Relaxed structures: Fd-3m YIr2(111) on Fm-3m Au(111)

4 cells of YIr2(111) on 13 of Au(111), with [1-10] along [3-41]; the film is strained by −1.4% and −1.4% in the plane and +1.3% along its normal. The learned potential PET-MAD placed the film on the substrate, for up to three pairs of terminations. DFT then relaxed up to 6 Å on each side of the interface, with the rest of the substrate held and the rest of the film rigid, and the same atoms of each slab alone.

The interface (65 Au, 48 Ir and 24 Y atoms), relaxed in r2SCAN+rVV10:
137
Lattice="-2.9074 10.0714 0 -7.2684 -7.5535 0 0 0 38.4" pbc="T T F"
Au -7.267 -5.878 7.167
Au -5.813 -3.36 7.167
Au -7.267 -0.842 7.167
Au -4.359 -0.842 7.167
Au -1.452 -0.842 7.167
Au -8.721 1.676 7.167
Au -5.813 1.676 7.167
Au -2.906 1.676 7.167
Au -7.267 4.194 7.167
Au -4.359 4.194 7.167
Au -1.452 4.194 7.167
Au -5.813 6.711 7.167
Au -2.906 6.711 7.167
Au -5.814 -5.04 9.595
Au -7.268 -2.522 9.595
Au -4.361 -2.522 9.595
Au -8.722 -0.004 9.595
Au -5.814 -0.004 9.595
Au -2.907 -0.004 9.595
Au -7.268 2.514 9.595
Au -4.361 2.514 9.595
Au -1.454 2.514 9.595
Au -5.814 5.032 9.595
Au -2.907 5.032 9.595
Au -4.361 7.549 9.595
Au -2.907 10.067 9.595
Au -7.268 -4.196 11.966
Au -4.361 -4.196 11.966
Au -8.722 -1.679 11.966
Au -5.815 -1.679 11.966
Au -2.907 -1.679 11.966
Au -7.268 0.839 11.966
Au -4.361 0.839 11.966
Au -1.454 0.839 11.966
Au -8.722 3.357 11.966
Au -5.815 3.357 11.966
Au -2.907 3.357 11.966
Au -4.361 5.875 11.966
Au -2.907 8.393 11.966
Au -5.855 -3.329 14.296
Au -7.247 -0.862 14.325
Au -1.333 -0.889 14.324
Au -4.339 -0.802 14.329
Au -2.899 1.638 14.299
Au -8.683 1.703 14.299
Au -5.855 1.675 14.334
Au -1.554 4.142 14.328
Au -7.253 4.332 14.318
Au -7.257 -5.864 14.376
Au -4.433 4.175 14.38
Au -2.858 6.654 14.39
Au -5.786 6.802 14.373
Au -7.771 -2.473 16.69
Au -4.969 -2.096 16.693
Au -2.658 -0.413 16.675
Au -7.959 0.36 16.694
Au -4.417 1.792 16.692
Au -6.993 3.001 16.694
Au -5.927 -4.811 16.803
Au -1.588 2.364 16.816
Au -9.917 2.53 16.804
Au -3.245 4.67 16.867
Au -5.989 5.59 16.894
Au -3.801 7.517 16.91
Au -5.774 0.012 18.462
Ir -6.388 -2.935 18.927
Ir -2.951 0.97 18.926
Ir -8.065 1.992 18.925
Ir -4.33 5.894 19
Y -3.433 -2.072 19.177
Y -8.77 -0.963 19.177
Y -5.156 3.109 19.181
Y -7.25 -5.852 19.273
Ir -5.409 -4.021 21.02
Ir -7.968 -3.346 21.004
Ir -6.111 -1.451 21.007
Ir -1.784 -0.174 21.008
Ir -4.378 0.475 20.975
Ir -6.879 1.039 20.986
Ir -9.488 1.718 21.011
Ir -2.485 2.354 21.049
Ir -7.622 3.566 21.045
Ir -3.226 4.842 21.081
Ir -5.809 5.473 21.072
Ir -3.978 7.368 21.11
Y -7.244 -5.849 22.629
Y -3.624 -2.056 22.582
Y -8.673 -0.811 22.58
Y -5.067 2.948 22.586
Ir -5.791 0.028 23.253
Ir -2.148 3.818 23.263
Ir -7.237 5.045 23.262
Ir -3.626 8.836 23.263
Y -6.507 -2.916 23.721
Y -2.889 0.866 23.725
Y -7.975 2.109 23.728
Y -4.337 5.896 23.754
Ir -5.788 -5.428 25.424
Ir -3.969 -3.541 25.423
Ir -2.154 -1.652 25.424
Ir -4.7 -1.023 25.423
Ir -7.242 -0.393 25.424
Ir -0.335 0.236 25.423
Ir -5.423 1.495 25.423
Ir -1.065 2.754 25.423
Ir -3.607 3.384 25.424
Ir -6.153 4.013 25.423
Ir -1.789 5.272 25.423
Ir -2.519 7.789 25.423
Y -6.513 -2.911 27.036
Y -2.878 0.865 27.036
Y -7.966 2.124 27.036
Y -4.332 5.901 27.036
Ir -7.239 -5.848 27.64
Ir -3.605 -2.072 27.64
Ir -8.693 -0.813 27.64
Ir -5.059 2.964 27.64
Y -5.784 0.025 28.06
Y -2.15 3.802 28.06
Y -7.237 5.061 28.06
Y -3.603 8.837 28.06
Ir -6.861 -4.357 29.79
Ir -5.081 -2.503 29.79
Ir -7.581 -1.887 29.784
Ir -3.227 -0.581 29.79
Ir -8.315 0.678 29.79
Ir -1.446 1.274 29.79
Ir -3.946 1.889 29.784
Ir -6.534 2.533 29.79
Ir -9.034 3.148 29.784
Ir -4.681 4.455 29.79
Ir -2.9 6.31 29.79
Ir -5.4 6.925 29.784
Y -5.777 0.025 31.223
Y -2.143 3.802 31.223
Y -7.231 5.061 31.223
Y -3.597 8.838 31.223

The strained slab of Fd-3m YIr2(111) alone (48 Ir and 24 Y atoms), relaxed in r2SCAN+rVV10:
72
Lattice="-2.9074 10.0714 0 -7.2684 -7.5535 0 0 0 25.6" pbc="T T F"
Ir -6.53 -2.944 6.663
Ir -2.896 0.832 6.663
Ir -7.984 2.091 6.663
Ir -4.35 5.868 6.663
Y -7.251 -5.857 7.059
Y -3.617 -2.08 7.059
Y -8.705 -0.821 7.059
Y -5.07 2.956 7.059
Ir -5.426 -3.981 8.752
Ir -7.99 -3.345 8.755
Ir -6.165 -1.47 8.796
Ir -1.792 -0.204 8.752
Ir -4.356 0.432 8.755
Ir -6.88 1.055 8.752
Ir -9.444 1.691 8.755
Ir -2.531 2.306 8.796
Ir -7.619 3.565 8.796
Ir -3.245 4.832 8.752
Ir -5.81 5.467 8.755
Ir -3.985 7.342 8.796
Y -7.253 -5.862 10.377
Y -3.618 -2.086 10.377
Y -8.706 -0.827 10.377
Y -5.072 2.95 10.377
Ir -5.8 0.01 10.946
Ir -2.165 3.787 10.946
Ir -7.253 5.046 10.946
Ir -3.619 8.823 10.946
Y -6.527 -2.931 11.475
Y -2.893 0.846 11.475
Y -7.981 2.105 11.475
Y -4.347 5.882 11.475
Ir -5.799 -5.441 13.139
Ir -3.98 -3.553 13.138
Ir -2.165 -1.664 13.139
Ir -4.711 -1.035 13.138
Ir -7.253 -0.405 13.139
Ir -0.346 0.224 13.138
Ir -5.434 1.483 13.138
Ir -1.076 2.741 13.138
Ir -3.618 3.372 13.139
Ir -6.164 4 13.138
Ir -1.8 5.26 13.138
Ir -2.53 7.777 13.138
Y -6.524 -2.924 14.751
Y -2.889 0.853 14.751
Y -7.977 2.112 14.751
Y -4.343 5.889 14.751
Ir -7.25 -5.86 15.355
Ir -3.616 -2.084 15.355
Ir -8.704 -0.825 15.355
Ir -5.07 2.952 15.355
Y -5.795 0.013 15.775
Y -2.161 3.789 15.775
Y -7.248 5.048 15.775
Y -3.614 8.825 15.775
Ir -6.872 -4.37 17.505
Ir -5.092 -2.515 17.505
Ir -7.592 -1.9 17.499
Ir -3.238 -0.593 17.505
Ir -8.326 0.666 17.505
Ir -1.457 1.262 17.505
Ir -3.958 1.877 17.499
Ir -6.545 2.521 17.505
Ir -9.045 3.136 17.499
Ir -4.692 4.443 17.505
Ir -2.911 6.298 17.505
Ir -5.411 6.913 17.499
Y -5.788 0.013 18.938
Y -2.154 3.79 18.938
Y -7.242 5.049 18.938
Y -3.608 8.825 18.938

The interface (65 Au, 48 Ir and 24 Y atoms), relaxed in r2SCAN+rVV10:
137
Lattice="-2.9074 10.0714 0 -7.2684 -7.5535 0 0 0 38.4" pbc="T T F"
Au -7.267 -5.878 7.691
Au -5.813 -3.36 7.691
Au -7.267 -0.842 7.691
Au -4.359 -0.842 7.691
Au -1.452 -0.842 7.691
Au -8.721 1.676 7.691
Au -5.813 1.676 7.691
Au -2.906 1.676 7.691
Au -7.267 4.194 7.691
Au -4.359 4.194 7.691
Au -1.452 4.194 7.691
Au -5.813 6.711 7.691
Au -2.906 6.711 7.691
Au -5.814 -5.04 10.119
Au -7.268 -2.522 10.119
Au -4.361 -2.522 10.119
Au -8.722 -0.004 10.119
Au -5.814 -0.004 10.119
Au -2.907 -0.004 10.119
Au -7.268 2.514 10.119
Au -4.361 2.514 10.119
Au -1.454 2.514 10.119
Au -5.814 5.032 10.119
Au -2.907 5.032 10.119
Au -4.361 7.549 10.119
Au -2.907 10.067 10.119
Au -7.268 -4.196 12.49
Au -4.361 -4.196 12.49
Au -8.722 -1.679 12.49
Au -5.815 -1.679 12.49
Au -2.907 -1.679 12.49
Au -7.268 0.839 12.49
Au -4.361 0.839 12.49
Au -1.454 0.839 12.49
Au -8.722 3.357 12.49
Au -5.815 3.357 12.49
Au -2.907 3.357 12.49
Au -4.361 5.875 12.49
Au -2.907 8.393 12.49
Au -4.408 -0.943 14.829
Au -1.5 -0.737 14.824
Au -8.889 1.56 14.766
Au -5.618 1.575 14.773
Au -7.244 4.431 14.764
Au -5.675 6.73 14.837
Au -7.222 -5.876 14.892
Au -7.259 -0.831 14.906
Au -4.353 4.183 14.892
Au -1.439 4.201 14.929
Au -5.899 -3.343 15.093
Au -2.825 1.755 15.058
Au -2.865 6.621 15.066
Au -7.263 2.545 16.609
Au -4.151 -2.598 17.206
Au -3.059 -0.084 17.172
Au -4.335 7.774 17.196
Au -7.764 -4.587 17.442
Au -2.973 3.92 17.446
Au -8.172 -1.975 17.516
Au -6.056 -0.333 17.534
Au -8.917 0.57 17.548
Au -5.167 -5.098 17.587
Au -0.11 0.324 17.588
Au -4.791 1.977 17.628
Au -5.438 4.946 17.558
Y -5.911 -2.63 19.376
Y -2.217 1.411 19.367
Y -7.287 2.517 19.4
Y -3.472 6.251 19.356
Ir -2.898 -1.68 19.654
Ir -6.607 -5.515 19.838
Ir -7.9 -0.436 19.841
Ir -4.373 3.461 19.837
Y -5.076 0.382 20.435
Y -6.503 5.485 20.447
Y -2.957 9.237 20.448
Y -1.445 4.197 20.561
Ir -4.343 -2.111 21.944
Ir -2.566 -0.207 21.943
Ir -6.174 -4.007 22.01
Ir -7.614 1.045 22.021
Ir -3.297 2.326 22.012
Ir -5.81 2.957 22.009
Ir -8.383 3.564 22.03
Ir -2.155 6.73 22.004
Ir -4.721 7.369 21.956
Ir -6.901 -1.469 22.064
Ir -0.729 1.675 22.066
Ir -3.986 4.844 22.052
Y -5.086 0.418 23.717
Y -6.527 5.464 23.719
Y -2.909 9.24 23.723
Y -1.452 4.202 23.766
Ir -5.761 -2.528 24.186
Ir -2.215 1.221 24.184
Ir -7.266 2.528 24.196
Ir -3.643 6.354 24.189
Y -6.538 -5.449 24.781
Y -2.904 -1.672 24.781
Y -7.992 -0.413 24.781
Y -4.358 3.364 24.781
Ir -4.73 -3.557 26.432
Ir -7.246 -2.928 26.439
Ir -5.446 -1.057 26.435
Ir -1.096 0.219 26.432
Ir -3.612 0.849 26.439
Ir -6.184 1.478 26.432
Ir -8.7 2.108 26.439
Ir -1.812 2.72 26.435
Ir -6.9 3.979 26.435
Ir -2.55 5.255 26.432
Ir -5.066 5.885 26.439
Ir -3.266 7.755 26.435
Y -6.535 -5.452 28.074
Y -2.901 -1.675 28.074
Y -7.988 -0.416 28.074
Y -4.354 3.361 28.074
Ir -5.08 0.427 28.561
Ir -1.446 4.204 28.561
Ir -6.534 5.463 28.561
Ir -2.9 9.24 28.561
Y -5.806 -2.517 29.383
Y -2.172 1.26 29.383
Y -7.26 2.519 29.383
Y -3.626 6.296 29.383
Ir -6.892 -6.908 30.707
Ir -5.087 -5.04 30.704
Ir -7.614 -4.419 30.704
Ir -3.258 -3.131 30.707
Ir -8.345 -1.872 30.707
Ir -1.452 -1.263 30.704
Ir -3.98 -0.642 30.704
Ir -6.54 -0.004 30.704
Ir -9.068 0.617 30.704
Ir -4.711 1.905 30.707
Ir -2.906 3.772 30.704
Ir -5.433 4.394 30.704

The strained slab of Fd-3m YIr2(111) alone (48 Ir and 24 Y atoms), relaxed in r2SCAN+rVV10:
72
Lattice="-2.9074 10.0714 0 -7.2684 -7.5535 0 0 0 25.6" pbc="T T F"
Y -5.81 -2.505 7.042
Y -2.176 1.272 7.042
Y -7.264 2.531 7.042
Y -3.63 6.308 7.042
Ir -6.539 -5.447 7.597
Ir -2.905 -1.67 7.597
Ir -7.993 -0.411 7.597
Ir -4.359 3.365 7.597
Y -5.085 0.428 8.297
Y -1.451 4.204 8.297
Y -6.538 5.463 8.297
Y -2.904 9.24 8.297
Ir -6.178 -3.996 9.821
Ir -4.347 -2.083 9.803
Ir -6.908 -1.451 9.801
Ir -2.544 -0.219 9.821
Ir -7.632 1.04 9.821
Ir -0.713 1.694 9.803
Ir -3.274 2.326 9.801
Ir -5.801 2.953 9.803
Ir -8.362 3.585 9.801
Ir -3.998 4.817 9.821
Ir -2.167 6.73 9.803
Ir -4.728 7.361 9.801
Y -5.083 0.433 11.533
Y -1.449 4.21 11.533
Y -6.537 5.469 11.533
Y -2.903 9.245 11.533
Ir -5.812 -2.51 11.968
Ir -2.178 1.266 11.968
Ir -7.266 2.525 11.968
Ir -3.631 6.302 11.968
Y -6.539 -5.445 12.569
Y -2.905 -1.669 12.569
Y -7.992 -0.41 12.569
Y -4.358 3.367 12.569
Ir -4.731 -3.554 14.22
Ir -7.247 -2.925 14.227
Ir -5.447 -1.054 14.223
Ir -1.097 0.223 14.22
Ir -3.613 0.852 14.227
Ir -6.184 1.482 14.22
Ir -8.701 2.111 14.227
Ir -1.813 2.723 14.223
Ir -6.901 3.982 14.223
Ir -2.55 5.258 14.22
Ir -5.066 5.888 14.227
Ir -3.266 7.759 14.223
Y -6.535 -5.449 15.862
Y -2.901 -1.672 15.862
Y -7.989 -0.413 15.862
Y -4.355 3.364 15.862
Ir -5.081 0.43 16.35
Ir -1.447 4.207 16.35
Ir -6.535 5.466 16.35
Ir -2.9 9.243 16.35
Y -5.807 -2.513 17.172
Y -2.173 1.263 17.172
Y -7.261 2.522 17.172
Y -3.627 6.299 17.172
Ir -6.892 -6.904 18.496
Ir -5.087 -5.037 18.492
Ir -7.615 -4.415 18.493
Ir -3.258 -3.128 18.496
Ir -8.346 -1.869 18.496
Ir -1.453 -1.26 18.492
Ir -3.98 -0.639 18.493
Ir -6.541 -0.001 18.492
Ir -9.068 0.62 18.493
Ir -4.712 1.908 18.496
Ir -2.906 3.776 18.492
Ir -5.434 4.397 18.493

The interface (65 Au, 48 Ir and 24 Y atoms), relaxed in r2SCAN+rVV10:
137
Lattice="-2.9074 10.0714 0 -7.2684 -7.5535 0 0 0 38.4" pbc="T T F"
Au -7.267 -5.878 7.121
Au -5.813 -3.36 7.121
Au -7.267 -0.842 7.121
Au -4.359 -0.842 7.121
Au -1.452 -0.842 7.121
Au -8.721 1.676 7.121
Au -5.813 1.676 7.121
Au -2.906 1.676 7.121
Au -7.267 4.194 7.121
Au -4.359 4.194 7.121
Au -1.452 4.194 7.121
Au -5.813 6.711 7.121
Au -2.906 6.711 7.121
Au -5.814 -5.04 9.549
Au -7.268 -2.522 9.549
Au -4.361 -2.522 9.549
Au -8.722 -0.004 9.549
Au -5.814 -0.004 9.549
Au -2.907 -0.004 9.549
Au -7.268 2.514 9.549
Au -4.361 2.514 9.549
Au -1.454 2.514 9.549
Au -5.814 5.032 9.549
Au -2.907 5.032 9.549
Au -4.361 7.549 9.549
Au -2.907 10.067 9.549
Au -7.268 -4.196 11.92
Au -4.361 -4.196 11.92
Au -8.722 -1.679 11.92
Au -5.815 -1.679 11.92
Au -2.907 -1.679 11.92
Au -7.268 0.839 11.92
Au -4.361 0.839 11.92
Au -1.454 0.839 11.92
Au -8.722 3.357 11.92
Au -5.815 3.357 11.92
Au -2.907 3.357 11.92
Au -4.361 5.875 11.92
Au -2.907 8.393 11.92
Au -2.993 1.604 14.093
Au -7.178 -5.759 14.244
Au -4.377 -0.944 14.313
Au -7.228 -0.815 14.339
Au -1.403 -0.795 14.271
Au -8.717 1.674 14.283
Au -5.89 1.737 14.263
Au -4.221 4.156 14.259
Au -7.213 4.325 14.284
Au -5.778 6.749 14.255
Au -1.395 4.285 14.398
Au -2.895 6.705 14.423
Au -5.764 -3.34 14.671
Au -1.787 2.328 16.32
Au -4.439 0.838 16.352
Au -5.4 5.167 16.525
Au -7.189 -7.459 16.552
Au -7.202 2.89 16.642
Au -2.169 -1.985 16.662
Au -7.392 -2.246 16.904
Au -8.185 0.384 16.884
Au -2.885 5.989 17.235
Au -4.666 -2.789 17.342
Au -6.527 -4.896 17.399
Au -4.772 2.866 18.116
Au -2.449 0.414 18.152
Y -5.709 -0.26 18.686
Y -1.822 3.615 18.833
Y -6.94 4.792 18.918
Y -3.171 8.497 18.861
Ir -4.788 -2.717 20.319
Ir -6.568 -4.665 20.432
Ir -1.059 0.998 20.431
Ir -3.657 1.635 20.383
Ir -2.606 6.046 20.358
Ir -2.933 -0.935 20.468
Ir -8.033 0.356 20.517
Ir -6.207 2.237 20.46
Ir -4.408 4.141 20.539
Ir -7.354 -2.111 20.565
Ir -8.751 2.928 20.597
Ir -5.17 6.687 20.58
Y -5.419 -0.25 22.035
Y -1.828 3.505 22.081
Y -6.915 4.798 22.132
Y -3.274 8.559 22.112
Ir -6.138 -3.202 22.592
Ir -2.532 0.582 22.584
Ir -7.6 1.83 22.634
Ir -3.952 5.628 22.621
Y -6.895 -6.128 23.214
Y -3.263 -2.355 23.212
Y -8.328 -1.109 23.197
Y -4.709 2.671 23.176
Ir -5.056 -4.244 24.801
Ir -7.598 -3.614 24.802
Ir -5.78 -1.726 24.801
Ir -1.422 -0.467 24.801
Ir -3.964 0.163 24.802
Ir -6.51 0.791 24.801
Ir -9.052 1.422 24.802
Ir -2.146 2.051 24.801
Ir -7.233 3.31 24.801
Ir -2.876 4.568 24.801
Ir -5.418 5.199 24.802
Ir -3.599 7.086 24.801
Y -6.872 -6.135 26.477
Y -3.238 -2.358 26.477
Y -8.326 -1.099 26.477
Y -4.692 2.678 26.477
Ir -5.418 -0.259 26.992
Ir -1.784 3.518 26.992
Ir -6.872 4.777 26.992
Ir -3.238 8.553 26.992
Y -6.146 -3.198 27.564
Y -2.511 0.579 27.564
Y -7.599 1.838 27.564
Y -3.965 5.615 27.564
Ir -7.964 -5.083 29.193
Ir -8.693 -2.58 29.206
Ir -4.33 -1.306 29.193
Ir -6.863 -0.686 29.188
Ir -9.418 -0.047 29.193
Ir -5.059 1.197 29.206
Ir -10.147 2.456 29.206
Ir -3.229 3.091 29.188
Ir -5.784 3.73 29.193
Ir -8.317 4.35 29.188
Ir -6.513 6.233 29.206
Ir -4.683 8.126 29.188
Y -6.14 -3.201 30.884
Y -2.506 0.575 30.884
Y -7.594 1.834 30.884
Y -3.96 5.611 30.884
Ir -6.862 -6.135 31.277
Ir -3.228 -2.359 31.277
Ir -8.316 -1.1 31.277
Ir -4.681 2.677 31.277

The strained slab of Fd-3m YIr2(111) alone (48 Ir and 24 Y atoms), relaxed in r2SCAN+rVV10:
72
Lattice="-2.9074 10.0714 0 -7.2684 -7.5535 0 0 0 25.6" pbc="T T F"
Y -5.45 -0.272 6.689
Y -1.816 3.504 6.689
Y -6.904 4.763 6.689
Y -3.269 8.54 6.689
Ir -6.547 -4.707 8.137
Ir -4.705 -2.784 8.12
Ir -7.286 -2.149 8.117
Ir -2.913 -0.93 8.137
Ir -8.001 0.329 8.137
Ir -1.07 0.992 8.12
Ir -3.652 1.628 8.117
Ir -6.158 2.251 8.12
Ir -8.74 2.887 8.117
Ir -4.367 4.106 8.137
Ir -2.524 6.028 8.12
Ir -5.106 6.664 8.117
Y -5.451 -0.268 9.828
Y -1.817 3.509 9.828
Y -6.905 4.767 9.828
Y -3.271 8.544 9.828
Ir -6.179 -3.207 10.249
Ir -2.545 0.57 10.249
Ir -7.633 1.829 10.249
Ir -3.999 5.605 10.249
Y -6.907 -6.151 10.874
Y -3.273 -2.374 10.874
Y -8.361 -1.116 10.874
Y -4.726 2.661 10.874
Ir -5.091 -4.258 12.461
Ir -7.633 -3.627 12.462
Ir -5.815 -1.739 12.461
Ir -1.457 -0.481 12.461
Ir -3.999 0.15 12.462
Ir -6.545 0.778 12.461
Ir -9.087 1.408 12.462
Ir -2.18 2.037 12.461
Ir -7.268 3.296 12.461
Ir -2.911 4.555 12.461
Ir -5.453 5.185 12.462
Ir -3.634 7.073 12.461
Y -6.907 -6.148 14.137
Y -3.273 -2.371 14.137
Y -8.361 -1.112 14.137
Y -4.727 2.665 14.137
Ir -5.453 -0.272 14.651
Ir -1.819 3.504 14.651
Ir -6.907 4.763 14.651
Ir -3.273 8.54 14.651
Y -6.181 -3.211 15.224
Y -2.546 0.566 15.224
Y -7.634 1.825 15.224
Y -4 5.601 15.224
Ir -6.898 -0.699 16.848
Ir -3.264 3.077 16.848
Ir -8.352 4.336 16.848
Ir -4.717 8.113 16.848
Ir -4.365 -1.319 16.853
Ir -5.094 1.184 16.865
Ir -0.731 2.457 16.853
Ir -5.819 3.716 16.853
Ir -1.46 4.96 16.865
Ir -6.547 6.219 16.865
Ir -2.185 7.493 16.853
Ir -2.913 9.996 16.865
Y -6.175 -3.215 18.544
Y -2.541 0.562 18.544
Y -7.629 1.821 18.544
Y -3.995 5.598 18.544
Ir -6.897 -6.149 18.937
Ir -3.262 -2.372 18.937
Ir -8.35 -1.113 18.937
Ir -4.716 2.664 18.937
